Relaxed structures: P63/mmc V2AlC(0001) on Cmcm NbB(010)

12 cells of V2AlC(0001) on 8 of NbB(010), with [5-1-40] along [201]; the film is strained by +1.1% and −4.4% in the plane and +1.0% along its normal. The learned potential PET-MAD placed the film on the substrate, for up to three pairs of terminations. DFT then relaxed up to 6 Å on each side of the interface, with the rest of the substrate held and the rest of the film rigid, and the same atoms of each slab alone.

The interface (24 Al, 48 B, 24 C, 48 Nb and 48 V atoms), relaxed in r2SCAN+rVV10:
192
Lattice="3.1642 6.5845 0 -9.4926 6.5845 0 0 0 38.4" pbc="T T F"
Nb -2.376 3.291 6.874
Nb 0.788 3.291 6.874
Nb -8.705 6.583 6.874
Nb -5.54 6.583 6.874
Nb -2.376 6.583 6.874
Nb 0.788 6.583 6.874
Nb -5.54 9.876 6.874
Nb -2.376 9.876 6.874
B -0.794 1.641 7.611
B -3.958 4.934 7.611
B -0.794 4.934 7.611
B 2.37 4.934 7.611
B -7.122 8.226 7.611
B -3.958 8.226 7.611
B -0.794 8.226 7.611
B -3.958 11.518 7.611
B 0.789 1.645 8.595
B -5.539 4.937 8.595
B -2.375 4.937 8.595
B 0.789 4.937 8.595
B -5.539 8.229 8.595
B -2.375 8.229 8.595
B 0.789 8.229 8.595
B -5.539 11.521 8.595
Nb -3.954 3.29 9.355
Nb -0.79 3.29 9.355
Nb -7.119 6.582 9.355
Nb -3.954 6.582 9.355
Nb -0.79 6.582 9.355
Nb 2.374 6.582 9.355
Nb -7.119 9.874 9.355
Nb -3.954 9.874 9.355
Nb -2.373 1.647 11.172
Nb 0.791 1.647 11.172
Nb -5.537 4.939 11.172
Nb -2.373 4.939 11.172
Nb 0.791 4.939 11.172
Nb -5.537 8.231 11.172
Nb -2.373 8.231 11.172
Nb -5.537 11.524 11.172
B -3.955 3.292 11.926
B -0.791 3.292 11.926
B -7.12 6.584 11.926
B -3.955 6.584 11.926
B -0.791 6.584 11.926
B 2.373 6.584 11.926
B -7.12 9.877 11.926
B -3.955 9.877 11.926
B -2.373 3.292 12.952
B 0.791 3.292 12.952
B -8.702 6.585 12.952
B -5.537 6.584 12.952
B -2.373 6.584 12.952
B 0.791 6.585 12.952
B -5.537 9.877 12.952
B -2.373 9.877 12.952
Nb -0.783 1.646 13.692
Nb -7.113 4.939 13.709
Nb -3.951 4.941 13.701
Nb -0.785 4.939 13.691
Nb -7.112 8.228 13.71
Nb -3.95 8.235 13.708
Nb -0.786 8.233 13.692
Nb -7.111 11.52 13.702
Nb -2.345 3.308 15.507
Nb -2.336 6.609 15.539
Nb 0.818 6.586 15.51
Nb 0.8 3.287 15.551
Nb -8.678 6.576 15.575
Nb -5.514 6.592 15.573
Nb -5.512 9.875 15.567
Nb -2.342 9.894 15.572
B -0.771 1.638 16.313
B -3.913 4.957 16.338
B -0.764 4.956 16.3
B -7.096 8.236 16.343
B -0.755 8.261 16.315
B -7.101 11.515 16.318
B -7.087 4.931 16.384
B -3.919 8.227 16.366
B -2.334 1.661 17.191
B 0.802 4.945 17.242
B -2.306 4.962 17.228
B 0.784 1.636 17.317
B -5.487 4.944 17.287
B -5.518 8.235 17.293
B -2.307 8.251 17.291
B -5.527 11.514 17.312
Nb -3.8 3.329 18.138
Nb -0.796 3.303 18.088
Nb 2.331 6.546 18.093
Nb -3.846 6.572 18.142
Nb -0.692 6.617 18.085
Nb -7.17 9.88 18.101
Nb -7.124 6.615 18.155
Nb -3.933 9.837 18.172
V 0.465 1.534 20.265
V 0.698 4.321 20.253
V -1.796 5.818 20.343
V -1.556 8.575 20.349
V -6.099 11.908 20.337
V -2.038 3.144 20.435
V -4.463 4.785 20.421
V 0.908 7.026 20.367
V -4.133 7.558 20.54
V -6.365 9.148 20.48
V -6.665 6.421 20.607
V -3.799 10.275 20.63
C -0.302 2.977 21.459
C -0.075 5.709 21.48
C 2.608 6.815 21.458
C 0.162 8.434 21.529
C -7.15 10.65 21.499
C -2.742 4.576 21.557
C -2.452 7.304 21.568
C -7.434 7.912 21.59
C -2.147 10.052 21.636
C -5.037 6.235 21.688
C -4.791 9.004 21.713
C -4.547 11.756 21.665
V 1.313 2.809 22.648
V 1.599 5.531 22.633
V -1.28 1.675 22.66
V -3.669 3.284 22.706
V -1.013 4.408 22.665
V -3.387 6.02 22.735
V -8.467 6.654 22.702
V -0.772 7.133 22.669
V -6.037 4.952 22.807
V -5.793 7.713 22.796
V -3.118 8.768 22.781
V -5.555 10.482 22.758
Al 0.326 1.482 24.881
Al -2.047 3.128 24.881
Al 0.59 4.225 24.881
Al -4.42 4.774 24.881
Al -1.783 5.871 24.881
Al -6.793 6.42 24.881
Al 0.853 6.968 24.881
Al -4.157 7.517 24.881
Al -1.52 8.615 24.881
Al -6.53 9.163 24.881
Al -3.893 10.261 24.881
Al -6.266 11.907 24.881
V -1.316 1.668 27.042
V 1.321 2.765 27.042
V -3.689 3.314 27.042
V -1.052 4.411 27.042
V -6.062 4.96 27.042
V 1.585 5.509 27.042
V -3.425 6.057 27.042
V -8.435 6.606 27.042
V -0.788 7.155 27.042
V -5.798 7.704 27.042
V -3.162 8.801 27.042
V -5.535 10.447 27.042
C -0.341 2.95 28.194
C -2.714 4.596 28.194
C -0.077 5.693 28.194
C -5.087 6.242 28.194
C 2.56 6.791 28.194
C -2.45 7.339 28.194
C -7.46 7.888 28.194
C 0.186 8.437 28.194
C -4.824 8.986 28.194
C -2.187 10.083 28.194
C -7.197 10.632 28.194
C -4.56 11.729 28.194
V 0.372 1.488 29.331
V -2.001 3.134 29.331
V 0.636 4.231 29.331
V -4.374 4.78 29.331
V -1.738 5.877 29.331
V -6.748 6.426 29.331
V 0.899 6.975 29.331
V -4.111 7.523 29.331
V -1.474 8.621 29.331
V -6.484 9.169 29.331
V -3.847 10.267 29.331
V -6.22 11.913 29.331
Al -1.276 1.675 31.541
Al -3.649 3.321 31.541
Al -1.012 4.419 31.541
Al -6.022 4.967 31.541
Al 1.625 5.516 31.541
Al -3.385 6.065 31.541
Al -8.395 6.613 31.541
Al -0.748 7.162 31.541
Al -5.758 7.711 31.541
Al -3.122 8.808 31.541
Al -8.131 9.357 31.541
Al -5.495 10.454 31.541

The strained slab of P63/mmc V2AlC(0001) alone (24 Al, 24 C and 48 V atoms), relaxed in r2SCAN+rVV10:
96
Lattice="3.1642 6.5845 0 -9.4926 6.5845 0 0 0 25.6" pbc="T T F"
V -1.558 3.259 7.272
V 1.078 4.357 7.272
V -3.931 4.906 7.272
V -1.294 6.002 7.272
V -6.304 6.551 7.272
V 1.342 7.1 7.272
V -3.668 7.648 7.272
V -8.678 8.197 7.272
V -1.031 8.746 7.272
V -6.041 9.294 7.272
V -3.404 10.392 7.272
V -5.777 12.038 7.272
C -0.169 0.33 8.34
C -2.542 1.976 8.34
C 0.095 3.073 8.34
C -4.915 3.622 8.34
C -2.279 4.72 8.34
C -7.288 5.268 8.34
C 0.359 5.817 8.341
C -4.652 6.366 8.341
C -2.015 7.463 8.34
C -7.025 8.012 8.34
C -4.388 9.109 8.34
C -6.761 10.755 8.34
V -0.88 1.789 9.504
V -3.253 3.435 9.504
V -0.616 4.532 9.504
V -5.626 5.081 9.504
V 2.021 5.63 9.504
V -2.989 6.178 9.504
V -7.999 6.727 9.504
V -0.353 7.276 9.504
V -5.362 7.825 9.504
V -2.726 8.922 9.504
V -7.736 9.471 9.504
V -5.099 10.568 9.504
Al 0.748 1.602 11.68
Al -1.625 3.248 11.68
Al 1.012 4.346 11.68
Al -3.998 4.894 11.68
Al -1.361 5.992 11.68
Al -6.371 6.54 11.68
Al 1.276 7.089 11.68
Al -3.734 7.638 11.68
Al -1.098 8.735 11.68
Al -6.108 9.284 11.68
Al -3.471 10.381 11.68
Al -5.844 12.027 11.68
V -0.893 1.788 13.841
V -3.267 3.435 13.841
V -0.63 4.532 13.841
V -5.64 5.081 13.841
V 2.007 5.629 13.841
V -3.003 6.178 13.841
V -8.013 6.727 13.841
V -0.366 7.276 13.841
V -5.376 7.824 13.841
V -2.739 8.922 13.841
V -7.749 9.47 13.841
V -5.112 10.568 13.841
C -0.182 0.327 14.993
C -2.556 1.973 14.993
C 0.081 3.07 14.993
C -4.929 3.619 14.993
C -2.292 4.717 14.993
C -7.302 5.265 14.993
C 0.345 5.814 14.993
C -4.665 6.363 14.993
C -2.028 7.46 14.993
C -7.038 8.009 14.993
C -4.401 9.106 14.993
C -6.774 10.752 14.993
V -1.579 3.254 16.13
V 1.058 4.352 16.13
V -3.952 4.901 16.13
V -1.315 5.998 16.13
V -6.325 6.547 16.13
V 1.321 7.095 16.13
V -3.688 7.644 16.13
V -8.698 8.193 16.13
V -1.052 8.741 16.13
V -6.062 9.29 16.13
V -3.425 10.387 16.13
V -5.798 12.034 16.13
Al -0.853 1.796 18.34
Al -3.227 3.442 18.34
Al -0.59 4.539 18.34
Al -5.6 5.088 18.34
Al 2.047 5.637 18.34
Al -2.963 6.185 18.34
Al -7.973 6.734 18.34
Al -0.326 7.283 18.34
Al -5.336 7.832 18.34
Al -2.699 8.929 18.34
Al -7.709 9.478 18.34
Al -5.072 10.575 18.34

The interface (24 Al, 48 B, 24 C, 48 Nb and 48 V atoms), relaxed in r2SCAN+rVV10:
192
Lattice="3.1642 6.5845 0 -9.4926 6.5845 0 0 0 38.4" pbc="T T F"
Nb -2.376 3.291 6.892
Nb 0.788 3.291 6.892
Nb -8.705 6.583 6.892
Nb -5.54 6.583 6.892
Nb -2.376 6.583 6.892
Nb 0.788 6.583 6.892
Nb -5.54 9.876 6.892
Nb -2.376 9.876 6.892
B -0.794 1.641 7.628
B -3.958 4.934 7.628
B -0.794 4.934 7.628
B 2.37 4.934 7.628
B -7.122 8.226 7.628
B -3.958 8.226 7.628
B -0.794 8.226 7.628
B -3.958 11.518 7.628
B 0.789 1.645 8.613
B -5.539 4.937 8.613
B -2.375 4.937 8.613
B 0.789 4.937 8.613
B -5.539 8.229 8.613
B -2.375 8.229 8.613
B 0.789 8.229 8.613
B -5.539 11.521 8.613
Nb -3.954 3.29 9.373
Nb -0.79 3.29 9.373
Nb -7.119 6.582 9.373
Nb -3.954 6.582 9.373
Nb -0.79 6.582 9.373
Nb 2.374 6.582 9.373
Nb -7.119 9.874 9.373
Nb -3.954 9.874 9.373
Nb -2.373 1.647 11.19
Nb 0.791 1.647 11.19
Nb -5.537 4.939 11.19
Nb -2.373 4.939 11.19
Nb 0.791 4.939 11.19
Nb -5.537 8.231 11.19
Nb -2.373 8.231 11.19
Nb -5.537 11.524 11.19
B -3.955 3.292 11.944
B -0.791 3.292 11.944
B -7.12 6.584 11.944
B -3.955 6.584 11.944
B -0.791 6.584 11.944
B 2.373 6.584 11.944
B -7.12 9.877 11.944
B -3.955 9.877 11.944
B -2.373 3.292 12.97
B 0.791 3.292 12.97
B -8.702 6.585 12.97
B -5.537 6.584 12.97
B -2.373 6.584 12.97
B 0.791 6.585 12.97
B -5.537 9.877 12.97
B -2.373 9.877 12.97
Nb -0.793 1.64 13.718
Nb -7.12 4.942 13.722
Nb -3.955 4.941 13.714
Nb -0.791 4.936 13.716
Nb 2.37 4.935 13.722
Nb -7.122 8.232 13.722
Nb -3.955 8.233 13.717
Nb -0.79 8.234 13.712
Nb -2.377 3.294 15.561
Nb 0.785 3.278 15.569
Nb -8.713 6.572 15.566
Nb -5.532 6.594 15.567
Nb -2.367 6.599 15.559
Nb 0.783 6.574 15.561
Nb -5.546 9.877 15.572
Nb -2.357 9.896 15.559
B -0.795 4.925 16.348
B -0.787 8.232 16.347
B -3.951 8.273 16.339
B -0.804 1.63 16.354
B -7.12 4.943 16.35
B 2.363 4.917 16.382
B -3.949 4.98 16.36
B -7.128 8.203 16.368
B 0.775 4.903 17.292
B -5.513 4.975 17.276
B -2.38 4.955 17.268
B -8.719 8.185 17.285
B -5.538 8.249 17.284
B 0.769 8.217 17.273
B -2.349 8.274 17.258
B -5.551 11.507 17.295
Nb -3.915 3.324 18.109
Nb -0.843 3.261 18.129
Nb -0.806 6.546 18.124
Nb 2.292 6.565 18.13
Nb -3.875 6.708 18.122
Nb -7.12 6.533 18.175
Nb -7.202 9.804 18.171
Nb -3.883 9.937 18.156
Al 0.816 8.16 20.14
Al 0.658 5.255 20.165
Al -2.198 4.405 20.272
Al 0.297 2.61 20.493
Al -4.707 5.953 20.508
Al -2.069 7.095 20.464
Al -4.396 8.666 20.492
Al -1.859 9.818 20.526
Al -4.079 11.491 20.52
Al -9.316 6.533 20.578
Al -6.948 7.793 20.575
Al -6.503 10.473 20.639
V -1.418 2.876 22.607
V -3.784 4.542 22.613
V -1.14 5.614 22.579
V 1.499 6.723 22.613
V -0.882 8.373 22.595
V 1.235 3.998 22.671
V -6.169 6.187 22.692
V -3.527 7.281 22.667
V -8.528 7.846 22.709
V -5.877 8.911 22.723
V -3.28 10.023 22.69
V -5.611 11.67 22.721
C -3.065 3.071 23.743
C -0.163 6.91 23.73
C -0.707 1.432 23.779
C -0.435 4.171 23.754
C -5.43 4.718 23.795
C 2.206 5.279 23.805
C -2.787 5.81 23.757
C -7.81 6.378 23.844
C -5.167 7.455 23.835
C -2.524 8.556 23.784
C -7.546 9.123 23.832
C -4.908 10.207 23.851
V 0.27 2.723 24.939
V -2.082 4.352 24.904
V 0.54 5.463 24.919
V -4.436 5.99 24.94
V -1.801 7.09 24.909
V 0.807 8.195 24.907
V -1.535 9.836 24.921
V -7.079 4.91 24.971
V -6.828 7.657 24.975
V -4.173 8.742 24.965
V -6.573 10.406 24.971
V -6.322 13.151 24.953
Al -1.337 2.9 27.104
Al 1.3 3.998 27.104
Al -3.71 4.546 27.104
Al -1.073 5.644 27.104
Al -6.083 6.193 27.104
Al 1.563 6.741 27.104
Al -3.446 7.29 27.104
Al -8.456 7.839 27.104
Al -0.81 8.387 27.104
Al -5.82 8.936 27.104
Al -3.183 10.033 27.104
Al -5.556 11.68 27.104
V 0.303 2.714 29.272
V -2.07 4.36 29.272
V 0.567 5.458 29.272
V -4.443 6.006 29.272
V -1.806 7.104 29.272
V -6.816 7.652 29.272
V 0.83 8.201 29.272
V -4.18 8.75 29.272
V -1.543 9.847 29.272
V -6.553 10.396 29.272
V -3.916 11.493 29.272
V -6.289 13.139 29.272
C -0.672 1.433 30.431
C -3.046 3.079 30.431
C -0.409 4.176 30.431
C -5.419 4.725 30.431
C 2.228 5.274 30.431
C -2.782 5.822 30.431
C -7.792 6.371 30.431
C -0.145 6.92 30.431
C -5.155 7.469 30.431
C -2.518 8.566 30.431
C -7.528 9.115 30.431
C -4.891 10.212 30.431
V -1.387 2.892 31.523
V 1.25 3.989 31.523
V -3.76 4.538 31.523
V -1.123 5.635 31.523
V -6.133 6.184 31.523
V 1.514 6.732 31.523
V -3.496 7.281 31.523
V -8.506 7.83 31.523
V -0.859 8.379 31.523
V -5.869 8.927 31.523
V -3.233 10.025 31.523
V -5.606 11.671 31.523

The strained slab of P63/mmc V2AlC(0001) alone (24 Al, 24 C and 48 V atoms), relaxed in r2SCAN+rVV10:
96
Lattice="3.1642 6.5845 0 -9.4926 6.5845 0 0 0 25.6" pbc="T T F"
Al 0.195 2.7 7.308
Al -2.178 4.346 7.308
Al 0.459 5.443 7.308
Al -4.551 5.992 7.308
Al 3.096 6.541 7.308
Al -1.914 7.09 7.308
Al -6.924 7.638 7.308
Al 0.723 8.187 7.308
Al -4.287 8.736 7.308
Al -1.651 9.833 7.308
Al -6.661 10.382 7.308
Al -4.024 11.479 7.308
V -1.448 2.886 9.469
V 1.189 3.983 9.469
V -3.821 4.532 9.469
V -1.184 5.63 9.469
V -6.194 6.178 9.469
V 1.453 6.727 9.469
V -3.557 7.276 9.469
V -8.567 7.824 9.469
V -0.92 8.373 9.469
V -5.93 8.922 9.469
V -3.293 10.019 9.469
V -5.667 11.665 9.469
C -0.73 1.424 10.616
C -3.103 3.07 10.616
C -0.466 4.168 10.616
C -5.476 4.716 10.616
C 2.171 5.265 10.616
C -2.839 5.814 10.616
C -7.849 6.363 10.616
C -0.203 6.911 10.616
C -5.213 7.46 10.616
C -2.576 8.557 10.616
C -7.586 9.106 10.616
C -4.949 10.204 10.616
V 0.25 2.709 11.763
V -2.123 4.355 11.763
V 0.514 5.452 11.763
V -4.496 6.001 11.763
V -1.859 7.098 11.763
V -6.869 7.647 11.763
V 0.778 8.196 11.763
V -4.232 8.744 11.763
V -1.595 9.842 11.763
V -6.605 10.39 11.763
V -3.969 11.488 11.763
V -6.342 13.134 11.763
Al -1.379 2.895 13.921
Al 1.258 3.992 13.921
Al -3.752 4.541 13.921
Al -1.115 5.639 13.921
Al -6.125 6.187 13.921
Al 1.521 6.736 13.921
Al -3.488 7.285 13.921
Al -8.498 7.833 13.921
Al -0.852 8.382 13.921
Al -5.862 8.931 13.921
Al -3.225 10.028 13.921
Al -5.598 11.674 13.921
V 0.261 2.709 16.089
V -2.112 4.355 16.089
V 0.525 5.452 16.089
V -4.485 6.001 16.089
V -1.848 7.098 16.089
V -6.858 7.647 16.089
V 0.789 8.196 16.089
V -4.221 8.745 16.089
V -1.585 9.842 16.089
V -6.595 10.391 16.089
V -3.958 11.488 16.089
V -6.331 13.134 16.089
C -0.714 1.428 17.249
C -3.087 3.074 17.249
C -0.451 4.171 17.249
C -5.461 4.72 17.249
C 2.186 5.268 17.249
C -2.824 5.817 17.249
C -7.834 6.366 17.249
C -0.187 6.915 17.249
C -5.197 7.463 17.249
C -2.56 8.561 17.249
C -7.57 9.109 17.249
C -4.933 10.207 17.249
V -1.429 2.886 18.34
V 1.208 3.984 18.34
V -3.802 4.532 18.34
V -1.165 5.63 18.34
V -6.175 6.178 18.34
V 1.472 6.727 18.34
V -3.538 7.276 18.34
V -8.548 7.825 18.34
V -0.901 8.373 18.34
V -5.911 8.922 18.34
V -3.275 10.019 18.34
V -5.648 11.665 18.34
